Relaxed structures: R-3 BiI3(01-12) on I4mm BaSrTi2O6(110) [perovskite (100)]

1 cell of BiI3(01-12) on 2 of BaSrTi2O6(110), with [2-1-10] along [1-10]; the film is strained by +4.3% and −3.6% in the plane and +0.0% along its normal. The learned potential PET-MAD placed the film on the substrate, for up to three pairs of terminations. DFT then relaxed up to 6 Å on each side of the interface, with the rest of the substrate held and the rest of the film rigid, and the same atoms of each slab alone.

The strained slab of R-3 BiI3(01-12) alone (8 Bi and 24 I atoms), relaxed in r2SCAN+rVV10:
32
Lattice="5.5627 5.5914 0 -5.6204 5.5914 0 0 0 33.6" pbc="T T F"
I -1.629 2.293 6.648
I -3.601 6.215 6.754
Bi -1.123 5.201 7.731
I 2.057 4.324 8.395
I -0.101 8.026 8.496
Bi 2.7 7.029 9.346
I -0.066 0.578 10.322
I -1.975 4.475 10.405
I 1.592 6.524 12.201
I -2.058 8.27 12.182
Bi 4.347 5.556 13.12
I -0.492 2.842 14.027
I -3.99 4.718 14.012
Bi -3.279 7.59 14.93
I 3.139 4.878 15.871
I -0.515 6.62 15.853
I -2.464 3.111 17.732
I 1.186 1.365 17.751
Bi -1.679 5.988 18.669
I 1.166 5.15 19.561
I -0.955 8.866 19.577
Bi 1.877 8.022 20.479
I -0.921 1.461 21.402
I -2.887 5.311 21.421
I 2.643 3.512 23.183
I 0.734 7.412 23.278
Bi 3.53 6.547 24.249
I -4.855 5.552 25.099
I -1.392 3.66 25.216
Bi 1.793 2.781 25.862
I -1.353 7.354 26.843
I 2.303 5.684 26.952

The interface (10 Ba, 8 Bi, 24 I, 60 O, 10 Sr and 20 Ti atoms), relaxed in r2SCAN+rVV10:
132
Lattice="5.5627 5.5914 0 -5.6204 5.5914 0 0 0 56" pbc="T T F"
O 1.283 1.476 7.578
O -1.562 4.243 7.584
O 1.266 4.208 7.566
O 4.03 4.243 7.584
O -1.569 7.025 7.572
O 4.023 7.025 7.572
O 1.254 7.067 7.578
O 1.237 9.8 7.566
Ti 0.057 2.826 7.682
Ti -2.761 5.622 7.685
Ti 2.831 5.622 7.685
Ti 0.028 8.417 7.682
Sr -2.791 2.828 9.406
Sr 2.8 2.828 9.406
Ba -0.007 0.033 9.485
O -0.091 2.837 9.541
O -2.889 5.633 9.543
Ba -0.036 5.625 9.485
O 2.703 5.633 9.543
O -0.119 8.428 9.541
O 1.296 1.448 11.526
Ti 0.034 2.813 11.535
O 1.292 4.233 11.524
O -1.503 4.256 11.515
O 4.089 4.256 11.515
Ti -2.775 5.61 11.536
Ti 2.817 5.61 11.536
O -1.517 7.027 11.509
O 1.267 7.039 11.526
O 4.075 7.027 11.509
Ti 0.005 8.404 11.535
O 1.263 9.825 11.524
Sr -0.007 0.007 13.481
Ba -2.834 2.819 13.481
Ba 2.758 2.819 13.481
O -0.063 2.852 13.481
O -2.881 5.64 13.481
Sr -0.036 5.598 13.481
O 2.711 5.64 13.481
O -0.092 8.443 13.481
O -4.268 4.246 15.447
O 1.324 4.246 15.447
O -1.458 1.45 15.457
O 1.331 1.457 15.452
Ti -0.013 2.794 15.452
O -1.479 4.253 15.452
O 4.112 4.253 15.452
Ti -2.823 5.59 15.452
Ti 2.768 5.59 15.452
O -1.487 7.042 15.457
O 1.302 7.048 15.452
Ti -0.042 8.386 15.452
Ba -0.024 0.024 17.424
Sr -2.817 2.803 17.424
O -0.071 2.844 17.424
Sr 2.774 2.803 17.424
O -2.874 5.647 17.424
Ba -0.053 5.615 17.424
O 2.718 5.647 17.424
O -0.099 8.436 17.424
O -1.458 1.45 19.391
O 1.331 1.457 19.396
Ti -0.013 2.794 19.396
O -4.268 4.246 19.401
O 1.324 4.246 19.401
O -1.479 4.253 19.396
O 4.112 4.253 19.396
Ti -2.823 5.59 19.396
Ti 2.768 5.59 19.396
O -1.487 7.042 19.391
O 1.302 7.048 19.396
Ti -0.042 8.386 19.396
Sr -0.004 0.005 21.349
Ba 2.76 2.817 21.332
O -0.054 2.859 21.346
O -2.897 5.631 21.349
Sr -0.032 5.597 21.348
O 2.699 5.626 21.345
Ba 2.728 8.409 21.332
O -0.075 8.456 21.355
O -1.457 4.249 23.338
O 4.145 4.242 23.349
O -1.456 7.022 23.305
O 4.127 7.011 23.3
O 1.336 1.433 23.358
Ti -0.015 2.787 23.378
O -4.241 4.222 23.409
O 1.346 4.218 23.382
Ti -2.816 5.589 23.389
Ti 2.784 5.591 23.384
O 1.31 7.024 23.355
Ti -0.05 8.379 23.391
Sr 2.766 8.35 25.02
Sr -2.821 8.38 25.02
O -0.161 2.818 25.258
Ba -0.009 5.586 25.311
O -2.816 5.72 25.275
O 2.758 5.679 25.266
O -0.152 8.392 25.301
Ba 0 0.006 25.355
I 1.303 2.518 28.171
I -2.386 4.192 28.172
Bi -1.761 7.16 29.099
I 1.373 6.231 29.73
I -0.789 9.939 29.855
Bi 2.023 8.907 30.837
I -0.785 2.394 31.787
I -2.621 6.336 31.805
I 2.802 4.508 33.65
I 0.832 8.354 33.669
Bi 3.587 7.386 34.587
I 0.87 0.956 35.479
I -1.252 4.671 35.495
Bi 1.581 3.828 36.397
I 2.379 6.708 37.339
I -1.275 8.45 37.32
I 0.426 3.195 39.218
I -3.225 4.941 39.199
Bi -2.44 7.818 40.136
I 3.905 5.104 41.044
I 0.406 6.98 41.029
Bi 1.117 9.852 41.947
I -1.681 3.291 42.869
I -3.647 7.141 42.888
I 1.883 5.342 44.65
I -0.027 9.242 44.746
Bi -2.793 2.785 45.717
I 0.005 1.79 46.566
I -2.152 5.49 46.683
Bi 1.033 4.611 47.33
I 3.507 3.593 48.31
I 1.543 7.514 48.42

The interface (10 Ba, 8 Bi, 24 I, 60 O, 10 Sr and 20 Ti atoms), relaxed in r2SCAN+rVV10:
132
Lattice="5.5627 5.5914 0 -5.6204 5.5914 0 0 0 57.6" pbc="T T F"
O 1.283 1.476 6.742
O -1.562 4.243 6.747
O 1.266 4.208 6.729
O 4.03 4.243 6.747
O -1.569 7.025 6.735
O 4.023 7.025 6.735
O 1.254 7.067 6.742
O 1.237 9.8 6.729
Ti 0.057 2.826 6.845
Ti -2.761 5.622 6.848
Ti 2.831 5.622 6.848
Ti 0.028 8.417 6.845
Ba -0.007 0.033 8.649
Sr -2.791 2.828 8.569
Sr 2.8 2.828 8.569
Ba -0.036 5.625 8.649
O -0.091 2.837 8.705
O -2.889 5.633 8.706
O 2.703 5.633 8.706
O -0.119 8.428 8.705
O 1.296 1.448 10.69
Ti 0.034 2.813 10.699
O 1.292 4.233 10.687
O -1.503 4.256 10.678
O 4.089 4.256 10.678
Ti -2.775 5.61 10.699
Ti 2.817 5.61 10.699
O -1.517 7.027 10.672
O 1.267 7.039 10.69
O 4.075 7.027 10.672
Ti 0.005 8.404 10.699
O 1.263 9.825 10.687
Sr -0.007 0.007 12.644
Ba -2.834 2.819 12.644
Ba 2.758 2.819 12.644
O -0.063 2.852 12.644
O -2.881 5.64 12.644
Sr -0.036 5.598 12.644
O 2.711 5.64 12.644
O -0.092 8.443 12.644
O -1.458 1.45 14.621
O 1.331 1.457 14.616
Ti -0.013 2.794 14.616
O -4.268 4.246 14.611
O 1.324 4.246 14.611
O -1.479 4.253 14.616
O 4.112 4.253 14.616
Ti -2.823 5.59 14.616
Ti 2.768 5.59 14.616
O -1.487 7.042 14.621
O 1.302 7.048 14.616
Ti -0.042 8.386 14.616
Ba -0.024 0.024 16.587
Sr -2.817 2.803 16.587
O -0.071 2.844 16.587
Sr 2.774 2.803 16.587
O -2.874 5.647 16.587
Ba -0.053 5.615 16.587
O 2.718 5.647 16.587
O -0.099 8.436 16.587
O -1.458 1.45 18.554
O 1.331 1.457 18.559
Ti -0.013 2.794 18.559
O -4.268 4.246 18.564
O 1.324 4.246 18.564
O -1.479 4.253 18.559
O 4.112 4.253 18.559
Ti -2.823 5.59 18.559
Ti 2.768 5.59 18.559
O -1.487 7.042 18.554
O 1.302 7.048 18.559
Ti -0.042 8.386 18.559
Ba 2.753 2.817 20.493
O -0.063 2.863 20.508
O -2.886 5.623 20.521
Sr -0.039 5.595 20.508
O 2.706 5.63 20.511
Sr 5.541 5.594 20.507
Ba 2.724 8.404 20.496
O -0.084 8.455 20.508
O 1.333 1.428 22.495
O -1.47 4.239 22.537
O 1.336 4.226 22.527
O 4.125 4.237 22.512
Ti -2.844 5.585 22.531
Ti 2.743 5.579 22.546
O -1.47 7.014 22.47
O 1.302 7.017 22.508
O 4.122 7.015 22.487
Ti -0.031 2.783 22.552
Ti -0.073 8.372 22.554
O 1.314 9.817 22.558
Sr 2.739 8.334 24.176
Sr -2.856 8.368 24.199
O -0.07 2.81 24.434
O -2.85 5.746 24.446
O 2.729 5.67 24.439
O -0.153 8.392 24.43
Ba -0.063 5.594 24.491
Ba 5.519 5.595 24.473
I -3.234 4.521 27.057
I -1.108 7.702 28.643
Bi 1.718 8.732 29.518
I -0.964 3.559 30.556
I -4.863 5.587 30.703
Bi -1.725 6.451 31.472
I 2.743 3.556 32.329
I 0.961 7.118 32.422
I -0.722 1.623 34.231
I -2.486 5.264 34.251
Bi 2.151 2.423 35.169
I 1.298 5.264 36.061
I -0.596 8.753 36.077
Bi 4.167 5.99 36.979
I -2.38 3.158 37.902
I -4.14 6.803 37.92
I 3.54 4.832 39.8
I -0.316 6.782 39.781
Bi 2.557 7.582 40.718
I -0.132 2.729 41.626
I -3.858 4.832 41.611
Bi -0.99 5.557 42.528
I 1.886 6.371 43.47
I -1.974 8.317 43.451
I 0.126 0.788 45.312
I -1.63 4.405 45.343
Bi -2.784 7.108 46.213
I 2.105 4.392 47.16
I 0.296 7.904 47.205
Bi -0.626 10.446 48.259
I -3.325 5.896 48.998
I -1.217 9.614 50.913

The strained slab of R-3 BiI3(01-12) alone (8 Bi and 24 I atoms), relaxed in r2SCAN+rVV10:
32
Lattice="5.5627 5.5914 0 -5.6204 5.5914 0 0 0 38.4" pbc="T T F"
I -3.335 4.026 7.149
I -1.192 7.746 9.055
Bi 1.663 8.778 9.793
I -4.821 5.721 10.84
I -1.009 3.648 10.867
Bi -1.731 6.523 11.83
I 2.711 3.618 12.695
I 0.974 7.238 12.736
I -0.773 1.665 14.58
I -2.537 5.306 14.6
Bi 2.1 2.465 15.518
I 1.248 5.306 16.41
I -0.646 8.795 16.426
Bi 4.116 6.032 17.328
I -2.43 3.2 18.251
I -4.191 6.845 18.27
I 3.489 4.873 20.149
I -0.367 6.824 20.13
Bi 2.506 7.623 21.067
I -0.183 2.771 21.975
I -3.909 4.873 21.96
Bi -1.041 5.599 22.877
I 1.835 6.412 23.819
I -2.024 8.358 23.8
I 0.075 0.83 25.662
I -1.681 4.446 25.693
Bi -2.835 7.15 26.562
I 2.054 4.433 27.509
I 0.245 7.945 27.554
Bi -0.676 10.488 28.608
I -3.376 5.938 29.347
I -1.268 9.656 31.262
